Relaxed structures from a DFT study of a neutral Sn atom on Si's site in clean Si(001)-2×1, strained by +1.5% in its plane

They can include metastable forms and reference structures, such as a clean host or a free molecule. Learned potentials proposed many of the starting structures, and made any amorphous part.

A slab (H32Si223Sn), relaxed in r2SCAN+rVV10 with the first 64 atoms held:
256
Lattice="15.6054 0 0 0 15.6054 0 0 0 30" pbc="T T F"
H 1.144 1.951 6
H 2.758 1.951 6
H 5.045 1.951 6
H 6.659 1.951 6
H 8.946 1.951 6
H 10.56 1.951 6
H 12.848 1.951 6
H 14.462 1.951 6
H 1.144 5.852 6
H 2.758 5.852 6
H 5.045 5.852 6
H 6.659 5.852 6
H 8.946 5.852 6
H 10.56 5.852 6
H 12.848 5.852 6
H 14.462 5.852 6
H 1.144 9.753 6
H 2.758 9.753 6
H 5.045 9.753 6
H 6.659 9.753 6
H 8.946 9.753 6
H 10.56 9.753 6
H 12.848 9.753 6
H 14.462 9.753 6
H 1.144 13.655 6
H 2.758 13.655 6
H 5.045 13.655 6
H 6.659 13.655 6
H 8.946 13.655 6
H 10.56 13.655 6
H 12.848 13.655 6
H 14.462 13.655 6
Si 0 1.951 6.955
Si 3.901 1.951 6.955
Si 7.803 1.951 6.955
Si 11.704 1.951 6.955
Si 0 5.852 6.955
Si 3.901 5.852 6.955
Si 7.803 5.852 6.955
Si 11.704 5.852 6.955
Si 0 9.753 6.955
Si 3.901 9.753 6.955
Si 7.803 9.753 6.955
Si 11.704 9.753 6.955
Si 0 13.655 6.955
Si 3.901 13.655 6.955
Si 7.803 13.655 6.955
Si 11.704 13.655 6.955
Si 0 0 8.3
Si 3.901 0 8.3
Si 7.803 0 8.3
Si 11.704 0 8.3
Si 0 3.901 8.3
Si 3.901 3.901 8.3
Si 7.803 3.901 8.3
Si 11.704 3.901 8.3
Si 0 7.803 8.3
Si 3.901 7.803 8.3
Si 7.803 7.803 8.3
Si 11.704 7.803 8.3
Si 0 11.704 8.3
Si 3.901 11.704 8.3
Si 7.803 11.704 8.3
Si 11.704 11.704 8.3
Si 1.951 0.001 9.637
Si 5.852 0 9.647
Si 9.754 0 9.639
Si 13.655 0 9.647
Si 1.95 3.902 9.638
Si 5.852 3.901 9.647
Si 9.753 3.901 9.639
Si 13.655 3.901 9.647
Si 1.951 7.802 9.638
Si 5.852 7.803 9.647
Si 9.754 7.803 9.639
Si 13.655 7.802 9.647
Si 1.95 11.703 9.637
Si 5.852 11.704 9.647
Si 9.753 11.704 9.639
Si 13.655 11.704 9.647
Si 1.951 1.952 10.978
Si 5.852 1.951 10.993
Si 9.753 1.951 10.979
Si 13.655 1.951 10.993
Si 1.951 5.852 10.978
Si 5.852 5.852 10.994
Si 9.753 5.852 10.979
Si 13.655 5.852 10.994
Si 1.95 9.752 10.978
Si 5.852 9.753 10.993
Si 9.753 9.753 10.979
Si 13.655 9.753 10.993
Si 1.951 13.655 10.974
Si 5.852 13.655 10.994
Si 9.753 13.655 10.978
Si 13.655 13.655 10.994
Si 0.009 1.951 12.329
Si 3.892 1.952 12.329
Si 7.811 1.95 12.33
Si 11.695 1.952 12.33
Si 0.009 5.852 12.329
Si 3.892 5.852 12.329
Si 7.811 5.852 12.33
Si 11.695 5.852 12.33
Si 0.009 9.752 12.329
Si 3.892 9.753 12.329
Si 7.811 9.752 12.33
Si 11.696 9.754 12.33
Si 0.012 13.656 12.326
Si 3.889 13.653 12.326
Si 7.812 13.654 12.329
Si 11.695 13.655 12.329
Si 0.011 0 13.672
Si 7.811 -0.001 13.674
Si 11.687 0.001 13.672
Si 0.017 3.901 13.673
Si 3.891 3.903 13.675
Si 7.819 3.901 13.673
Si 11.695 3.902 13.675
Si 0.01 7.801 13.675
Si 3.885 7.803 13.673
Si 7.812 7.802 13.675
Si 11.688 7.803 13.673
Si 0.021 11.706 13.668
Si 3.89 11.704 13.672
Si 7.82 11.703 13.672
Si 11.696 11.705 13.674
Si 3.88 15.604 13.668
Si 1.946 0.002 15.047
Si 9.749 0.001 15.045
Si 13.652 0 14.984
Si 1.954 3.902 15.047
Si 5.857 3.902 14.989
Si 9.757 3.9 15.046
Si 13.661 3.902 14.99
Si 1.947 7.802 15.047
Si 5.846 7.802 14.99
Si 9.75 7.803 15.046
Si 13.65 7.802 14.989
Si 1.955 11.702 15.047
Si 5.855 11.704 14.984
Si 9.758 11.703 15.045
Si 13.667 11.711 14.981
Si 5.84 15.599 14.981
Si 5.84 1.943 16.309
Si 13.657 1.948 16.318
Si 5.853 5.853 16.325
Si 13.654 5.851 16.325
Si 5.85 9.756 16.318
Si 13.667 9.761 16.309
Si 5.848 13.651 16.318
Si 13.659 13.658 16.318
Si 1.948 1.953 16.406
Si 9.75 1.951 16.403
Si 1.951 5.852 16.403
Si 9.753 5.852 16.401
Si 1.953 9.751 16.405
Si 9.757 9.753 16.403
Si 1.951 13.655 16.401
Si 9.753 13.655 16.4
Si 7.742 1.938 17.689
Si 11.75 1.947 17.702
Si 3.943 1.95 17.708
Si 15.559 1.954 17.709
Si 3.943 5.847 17.708
Si 11.742 5.85 17.709
Si 7.764 5.854 17.708
Si 15.563 5.857 17.708
Si 3.947 9.751 17.709
Si 7.757 9.756 17.702
Si 11.765 9.766 17.689
Si 15.564 9.754 17.708
Si 3.942 13.651 17.705
Si 7.757 13.652 17.699
Si 11.75 13.658 17.699
Si 15.565 13.659 17.705
Si 11.783 -0.001 19.048
Si 7.685 3.888 19.026
Si 15.512 3.908 19.05
Si 3.995 7.796 19.05
Si 11.821 7.816 19.026
Si 7.724 11.705 19.048
Si 11.75 11.71 19.044
Si 15.523 11.707 19.047
Si 3.984 15.602 19.046
Si 7.757 15.599 19.044
Si 15.569 0.003 19.053
Si 3.935 3.9 19.059
Si 11.739 3.895 19.052
Si 7.767 7.809 19.052
Si 15.572 7.804 19.059
Si 3.938 11.701 19.053
Si 9.69 3.764 20.199
Si 9.817 7.938 20.199
Si 1.983 0.001 20.265
Si 1.911 3.898 20.263
Si 1.99 7.807 20.263
Si 1.918 11.704 20.266
Si 9.735 11.73 20.257
Si 9.772 15.578 20.256
Si 13.679 0.003 20.515
Si 5.82 3.899 20.535
Si 13.621 3.909 20.532
Si 5.885 7.795 20.532
Si 13.687 7.805 20.535
Si 5.827 11.701 20.515
Si 13.63 11.708 20.516
Si 5.877 15.601 20.516
Si 9.738 1.89 21.576
Si 1.948 1.95 21.583
Si 1.951 5.853 21.567
Si 1.953 9.754 21.583
Si 9.769 9.812 21.575
Si 1.95 13.655 21.579
Si 9.753 13.654 21.582
Sn 9.753 5.851 21.683
Si 5.853 1.942 21.914
Si 13.651 1.955 21.906
Si 5.821 5.85 21.947
Si 13.685 5.854 21.947
Si 5.856 9.749 21.906
Si 13.653 9.762 21.914
Si 5.855 13.65 21.908
Si 13.652 13.66 21.909
Si 3.778 1.845 23.123
Si 11.563 1.91 23.082
Si 7.923 2.038 23.131
Si 0.117 2.054 23.121
Si 0.154 5.749 23.119
Si 3.747 5.955 23.119
Si 3.785 9.65 23.121
Si 11.583 9.666 23.13
Si 7.944 9.795 23.081
Si 0.123 9.859 23.123
Si 7.926 13.525 23.119
Si 0.121 13.554 23.117
Si 3.78 13.756 23.117
Si 11.58 13.784 23.12
Si 7.725 5.733 23.4
Si 11.781 5.973 23.401
Si 0.999 0.001 23.845
Si 2.902 11.703 23.844
Si 10.711 11.72 23.84
Si 8.795 15.59 23.841
Si 2.892 3.894 23.853
Si 10.756 3.973 23.918
Si 8.751 7.731 23.918
Si 1.009 7.811 23.853
Si 11.02 0.047 24.508
Si 0.671 3.898 24.539
Si 3.231 7.806 24.539
Si 0.678 11.708 24.534
Si 8.486 11.657 24.508
Si 3.223 15.602 24.533
Si 8.482 3.832 24.635
Si 11.024 7.873 24.636

A slab (H32Si223Sn), relaxed in r2SCAN+rVV10 with the first 64 atoms held:
256
Lattice="15.6054 0 0 0 15.6054 0 0 0 30" pbc="T T F"
H 1.144 1.951 6
H 2.758 1.951 6
H 5.045 1.951 6
H 6.659 1.951 6
H 8.946 1.951 6
H 10.56 1.951 6
H 12.848 1.951 6
H 14.462 1.951 6
H 1.144 5.852 6
H 2.758 5.852 6
H 5.045 5.852 6
H 6.659 5.852 6
H 8.946 5.852 6
H 10.56 5.852 6
H 12.848 5.852 6
H 14.462 5.852 6
H 1.144 9.753 6
H 2.758 9.753 6
H 5.045 9.753 6
H 6.659 9.753 6
H 8.946 9.753 6
H 10.56 9.753 6
H 12.848 9.753 6
H 14.462 9.753 6
H 1.144 13.655 6
H 2.758 13.655 6
H 5.045 13.655 6
H 6.659 13.655 6
H 8.946 13.655 6
H 10.56 13.655 6
H 12.848 13.655 6
H 14.462 13.655 6
Si 0 1.951 6.955
Si 3.901 1.951 6.955
Si 7.803 1.951 6.955
Si 11.704 1.951 6.955
Si 0 5.852 6.955
Si 3.901 5.852 6.955
Si 7.803 5.852 6.955
Si 11.704 5.852 6.955
Si 0 9.753 6.955
Si 3.901 9.753 6.955
Si 7.803 9.753 6.955
Si 11.704 9.753 6.955
Si 0 13.655 6.955
Si 3.901 13.655 6.955
Si 7.803 13.655 6.955
Si 11.704 13.655 6.955
Si 0 0 8.3
Si 3.901 0 8.3
Si 7.803 0 8.3
Si 11.704 0 8.3
Si 0 3.901 8.3
Si 3.901 3.901 8.3
Si 7.803 3.901 8.3
Si 11.704 3.901 8.3
Si 0 7.803 8.3
Si 3.901 7.803 8.3
Si 7.803 7.803 8.3
Si 11.704 7.803 8.3
Si 0 11.704 8.3
Si 3.901 11.704 8.3
Si 7.803 11.704 8.3
Si 11.704 11.704 8.3
Si 1.95 0.001 9.637
Si 5.852 0 9.647
Si 9.753 0 9.639
Si 13.655 0 9.647
Si 1.951 3.902 9.638
Si 5.852 3.901 9.647
Si 9.754 3.901 9.639
Si 13.655 3.901 9.647
Si 1.95 7.802 9.638
Si 5.852 7.803 9.647
Si 9.753 7.803 9.639
Si 13.655 7.803 9.647
Si 1.951 11.703 9.637
Si 5.852 11.704 9.647
Si 9.754 11.704 9.639
Si 13.655 11.704 9.647
Si 1.95 1.952 10.978
Si 5.852 1.951 10.993
Si 9.754 1.951 10.979
Si 13.655 1.951 10.993
Si 1.951 5.852 10.978
Si 5.852 5.852 10.993
Si 9.753 5.852 10.979
Si 13.655 5.852 10.993
Si 1.951 9.752 10.978
Si 5.852 9.753 10.993
Si 9.753 9.753 10.979
Si 13.655 9.753 10.993
Si 1.951 13.655 10.974
Si 5.852 13.655 10.993
Si 9.753 13.655 10.978
Si 13.655 13.655 10.993
Si 0.009 1.952 12.33
Si 3.892 1.952 12.329
Si 7.811 1.951 12.33
Si 11.696 1.951 12.33
Si 0.009 5.852 12.329
Si 3.892 5.852 12.329
Si 7.811 5.851 12.33
Si 11.695 5.853 12.33
Si 0.009 9.752 12.329
Si 3.892 9.752 12.33
Si 7.811 9.753 12.33
Si 11.695 9.753 12.33
Si 0.012 13.653 12.326
Si 3.89 13.657 12.326
Si 7.812 13.654 12.329
Si 11.695 13.655 12.329
Si 3.89 0.001 13.672
Si 7.82 0 13.672
Si 11.696 0 13.674
Si 0.01 3.903 13.675
Si 3.885 3.902 13.673
Si 7.811 3.901 13.675
Si 11.688 3.902 13.673
Si 0.017 7.802 13.673
Si 3.891 7.801 13.675
Si 7.819 7.802 13.673
Si 11.695 7.803 13.675
Si 0.011 11.703 13.672
Si 3.88 11.706 13.668
Si 7.811 11.704 13.674
Si 11.687 11.704 13.672
Si 0.022 15.603 13.668
Si 1.955 0.002 15.047
Si 5.855 0 14.984
Si 9.758 0.001 15.045
Si 1.947 3.902 15.047
Si 5.846 3.902 14.99
Si 9.75 3.901 15.046
Si 13.65 3.902 14.989
Si 1.954 7.802 15.047
Si 5.857 7.802 14.989
Si 9.757 7.803 15.046
Si 13.661 7.802 14.99
Si 1.946 11.702 15.047
Si 5.84 11.711 14.981
Si 9.749 11.703 15.045
Si 13.652 11.704 14.984
Si 13.667 15.599 14.981
Si 5.85 1.948 16.317
Si 13.667 1.943 16.308
Si 5.853 5.851 16.325
Si 13.654 5.853 16.325
Si 5.84 9.761 16.308
Si 13.657 9.756 16.317
Si 5.848 13.658 16.318
Si 13.659 13.651 16.318
Si 1.953 1.953 16.406
Si 9.757 1.952 16.403
Si 1.951 5.852 16.403
Si 9.753 5.852 16.401
Si 1.949 9.751 16.406
Si 9.75 9.752 16.403
Si 1.951 13.655 16.401
Si 9.753 13.655 16.4
Si 7.756 1.948 17.701
Si 11.765 1.937 17.689
Si 3.947 1.953 17.709
Si 15.564 1.951 17.708
Si 15.563 5.848 17.708
Si 3.944 5.856 17.708
Si 7.765 5.85 17.709
Si 11.742 5.854 17.709
Si 3.943 9.753 17.708
Si 7.742 9.767 17.689
Si 11.75 9.756 17.701
Si 15.559 9.751 17.709
Si 3.942 13.658 17.705
Si 7.757 13.658 17.699
Si 11.75 13.651 17.699
Si 15.565 13.651 17.705
Si 7.724 0 19.047
Si 3.995 3.908 19.05
Si 11.821 3.887 19.026
Si 7.686 7.817 19.026
Si 15.512 7.796 19.05
Si 3.984 11.707 19.046
Si 7.757 11.71 19.044
Si 11.783 11.704 19.047
Si 11.75 15.599 19.044
Si 15.523 15.603 19.047
Si 3.938 0.002 19.053
Si 7.767 3.895 19.052
Si 15.571 3.901 19.059
Si 3.935 7.803 19.059
Si 11.74 7.809 19.052
Si 15.569 11.702 19.053
Si 9.817 3.764 20.199
Si 9.69 7.939 20.199
Si 1.918 0.001 20.266
Si 1.99 3.898 20.263
Si 1.911 7.806 20.263
Si 1.984 11.704 20.266
Si 9.772 11.731 20.256
Si 9.735 15.578 20.256
Si 5.827 0.002 20.515
Si 5.885 3.91 20.532
Si 13.686 3.9 20.535
Si 5.82 7.804 20.535
Si 13.621 7.794 20.532
Si 5.877 11.709 20.516
Si 13.679 11.702 20.515
Si 13.63 15.6 20.516
Si 9.769 1.889 21.575
Si 1.954 1.951 21.583
Si 1.951 5.852 21.567
Si 1.948 9.754 21.583
Si 9.738 9.814 21.576
Si 1.951 13.655 21.579
Si 9.754 13.654 21.581
Sn 9.753 5.851 21.681
Si 13.654 1.942 21.915
Si 5.856 1.955 21.906
Si 5.821 5.854 21.947
Si 13.686 5.851 21.947
Si 13.651 9.749 21.906
Si 5.853 9.762 21.915
Si 13.652 13.65 21.909
Si 5.855 13.66 21.908
Si 0.124 1.844 23.123
Si 7.944 1.907 23.082
Si 11.584 2.039 23.131
Si 3.785 2.055 23.121
Si 3.747 5.75 23.119
Si 0.154 5.954 23.119
Si 0.117 9.649 23.121
Si 7.923 9.665 23.131
Si 11.563 9.798 23.082
Si 3.778 9.859 23.123
Si 11.58 13.527 23.119
Si 3.78 13.554 23.117
Si 0.121 13.755 23.117
Si 7.927 13.783 23.119
Si 11.78 5.734 23.399
Si 7.726 5.971 23.399
Si 2.903 0.001 23.845
Si 0.999 11.702 23.846
Si 8.796 11.719 23.841
Si 10.71 15.591 23.841
Si 1.01 3.892 23.853
Si 8.749 3.971 23.918
Si 10.756 7.734 23.917
Si 2.891 7.811 23.853
Si 8.486 0.045 24.509
Si 3.231 3.899 24.539
Si 0.67 7.805 24.539
Si 3.223 11.708 24.533
Si 11.02 11.659 24.51
Si 0.678 15.601 24.533
Si 11.023 3.834 24.632
Si 8.484 7.871 24.634

A slab (H32Si223Sn), relaxed in r2SCAN+rVV10 with the first 64 atoms held:
256
Lattice="15.6054 0 0 0 15.6054 0 0 0 30" pbc="T T F"
H 1.144 1.951 6
H 2.758 1.951 6
H 5.045 1.951 6
H 6.659 1.951 6
H 8.946 1.951 6
H 10.56 1.951 6
H 12.848 1.951 6
H 14.462 1.951 6
H 1.144 5.852 6
H 2.758 5.852 6
H 5.045 5.852 6
H 6.659 5.852 6
H 8.946 5.852 6
H 10.56 5.852 6
H 12.848 5.852 6
H 14.462 5.852 6
H 1.144 9.753 6
H 2.758 9.753 6
H 5.045 9.753 6
H 6.659 9.753 6
H 8.946 9.753 6
H 10.56 9.753 6
H 12.848 9.753 6
H 14.462 9.753 6
H 1.144 13.655 6
H 2.758 13.655 6
H 5.045 13.655 6
H 6.659 13.655 6
H 8.946 13.655 6
H 10.56 13.655 6
H 12.848 13.655 6
H 14.462 13.655 6
Si 0 1.951 6.955
Si 3.901 1.951 6.955
Si 7.803 1.951 6.955
Si 11.704 1.951 6.955
Si 0 5.852 6.955
Si 3.901 5.852 6.955
Si 7.803 5.852 6.955
Si 11.704 5.852 6.955
Si 0 9.753 6.955
Si 3.901 9.753 6.955
Si 7.803 9.753 6.955
Si 11.704 9.753 6.955
Si 0 13.655 6.955
Si 3.901 13.655 6.955
Si 7.803 13.655 6.955
Si 11.704 13.655 6.955
Si 0 0 8.3
Si 3.901 0 8.3
Si 7.803 0 8.3
Si 11.704 0 8.3
Si 0 3.901 8.3
Si 3.901 3.901 8.3
Si 7.803 3.901 8.3
Si 11.704 3.901 8.3
Si 0 7.803 8.3
Si 3.901 7.803 8.3
Si 7.803 7.803 8.3
Si 11.704 7.803 8.3
Si 0 11.704 8.3
Si 3.901 11.704 8.3
Si 7.803 11.704 8.3
Si 11.704 11.704 8.3
Si 1.951 0 9.639
Si 5.852 0 9.646
Si 9.753 0 9.639
Si 13.655 0 9.642
Si 1.95 3.901 9.639
Si 5.852 3.901 9.647
Si 9.753 3.901 9.639
Si 13.655 3.901 9.646
Si 1.951 7.803 9.639
Si 5.852 7.803 9.647
Si 9.754 7.803 9.639
Si 13.655 7.803 9.646
Si 1.95 11.704 9.639
Si 5.852 11.704 9.647
Si 9.753 11.704 9.639
Si 13.655 11.705 9.646
Si 1.951 1.95 10.98
Si 5.852 1.95 10.993
Si 9.753 1.95 10.98
Si 13.655 1.947 10.988
Si 1.951 5.852 10.98
Si 5.852 5.852 10.994
Si 9.753 5.852 10.98
Si 13.655 5.852 10.992
Si 1.951 9.754 10.98
Si 5.852 9.753 10.993
Si 9.753 9.754 10.98
Si 13.655 9.753 10.992
Si 1.951 13.655 10.98
Si 5.852 13.656 10.993
Si 9.753 13.655 10.98
Si 13.655 13.658 10.988
Si 0.006 1.946 12.326
Si 3.894 1.95 12.331
Si 7.81 1.949 12.331
Si 11.698 1.947 12.326
Si 0.007 5.851 12.329
Si 3.893 5.852 12.33
Si 7.811 5.852 12.331
Si 11.696 5.851 12.329
Si 0.007 9.753 12.329
Si 3.893 9.754 12.33
Si 7.811 9.753 12.33
Si 11.696 9.755 12.329
Si 0.006 13.659 12.326
Si 3.894 13.656 12.331
Si 7.81 13.656 12.331
Si 11.698 13.659 12.326
Si 0.008 0 13.677
Si 3.886 0 13.677
Si 7.81 0 13.678
Si 11.687 0 13.676
Si 0.01 3.895 13.666
Si 3.893 3.9 13.675
Si 7.819 3.9 13.673
Si 11.701 3.896 13.667
Si 0.007 7.802 13.674
Si 3.884 7.803 13.674
Si 7.812 7.802 13.675
Si 11.689 7.803 13.672
Si 0.01 11.709 13.666
Si 3.893 11.706 13.675
Si 7.819 11.705 13.673
Si 11.701 11.71 13.667
Si 1.948 0 15.049
Si 5.846 0 14.997
Si 9.748 0 15.05
Si 13.649 0 14.994
Si 1.947 3.891 15.033
Si 5.858 3.901 14.993
Si 9.766 3.891 15.033
Si 13.66 3.9 14.991
Si 1.945 7.803 15.044
Si 5.846 7.803 14.991
Si 9.751 7.803 15.044
Si 13.649 7.803 14.993
Si 1.947 11.714 15.033
Si 5.858 11.705 14.994
Si 9.766 11.714 15.033
Si 13.66 11.705 14.992
Si 5.852 1.952 16.33
Si 13.654 1.951 16.327
Si 5.852 5.853 16.325
Si 13.654 5.851 16.325
Si 5.852 9.752 16.325
Si 13.654 9.754 16.326
Si 5.852 13.654 16.33
Si 13.654 13.654 16.326
Si 1.952 1.951 16.404
Si 9.752 1.951 16.405
Si 1.937 5.837 16.383
Si 9.768 5.837 16.383
Si 1.937 9.768 16.383
Si 9.768 9.768 16.383
Si 1.952 13.654 16.404
Si 9.752 13.654 16.405
Si 3.943 1.953 17.715
Si 7.76 1.952 17.716
Si 11.743 1.953 17.709
Si 15.566 1.951 17.708
Si 3.922 5.831 17.683
Si 7.783 5.833 17.682
Si 11.746 5.85 17.71
Si 15.563 5.853 17.709
Si 3.922 9.774 17.683
Si 7.783 9.773 17.682
Si 11.746 9.754 17.71
Si 15.564 9.753 17.709
Si 3.943 13.652 17.715
Si 7.76 13.654 17.716
Si 11.743 13.652 17.709
Si 15.565 13.655 17.708
Si 11.785 0 19.047
Si 3.865 7.802 18.964
Si 7.899 7.803 18.964
Si 3.986 0 19.058
Si 7.767 0 19.063
Si 15.574 0 19.052
Si 3.933 3.903 19.066
Si 7.719 3.904 19.061
Si 11.737 3.902 19.058
Si 15.521 3.903 19.051
Si 11.806 7.802 19.056
Si 15.558 7.803 19.06
Si 3.933 11.702 19.066
Si 7.719 11.702 19.061
Si 11.736 11.703 19.058
Si 15.521 11.703 19.051
Si 1.984 0 20.274
Si 9.787 0 20.274
Si 1.913 3.901 20.275
Si 9.72 3.9 20.278
Si 1.953 7.802 20.282
Si 9.823 7.803 20.285
Si 1.913 11.704 20.275
Si 9.72 11.705 20.278
Si 5.879 0 20.534
Si 13.683 0 20.507
Si 5.822 3.869 20.54
Si 13.626 3.901 20.518
Si 13.685 7.803 20.521
Si 5.823 11.736 20.54
Si 13.626 11.704 20.518
Sn 5.89 7.803 20.565
Si 9.752 1.949 21.59
Si 1.945 1.951 21.588
Si 1.959 5.847 21.598
Si 9.745 5.846 21.6
Si 1.959 9.758 21.598
Si 9.745 9.759 21.6
Si 1.945 13.655 21.589
Si 9.752 13.656 21.59
Si 5.85 1.934 21.929
Si 13.654 1.945 21.9
Si 13.659 5.852 21.913
Si 13.659 9.754 21.913
Si 5.851 13.671 21.929
Si 13.653 13.661 21.901
Si 5.853 5.703 22.057
Si 5.853 9.902 22.057
Si 11.59 1.841 23.116
Si 3.765 1.852 23.138
Si 0.11 2.048 23.12
Si 7.933 2.05 23.142
Si 0.123 5.744 23.132
Si 11.587 5.948 23.125
Si 11.586 9.659 23.125
Si 0.123 9.86 23.131
Si 0.109 13.556 23.12
Si 7.933 13.554 23.142
Si 3.765 13.756 23.139
Si 11.591 13.765 23.117
Si 7.954 5.709 23.192
Si 3.758 5.918 23.185
Si 3.757 9.689 23.185
Si 7.954 9.894 23.192
Si 0.988 -0.001 23.854
Si 8.818 -0.001 23.856
Si 2.853 3.88 23.906
Si 10.729 3.887 23.864
Si 0.992 7.802 23.868
Si 8.794 7.802 23.88
Si 2.854 11.727 23.905
Si 10.728 11.719 23.863
Si 3.209 0.001 24.544
Si 11.044 0.001 24.54
Si 11.024 7.803 24.518
Si 0.622 3.886 24.557
Si 8.523 3.868 24.589
Si 3.212 7.803 24.557
Si 0.623 11.718 24.556
Si 8.522 11.736 24.589
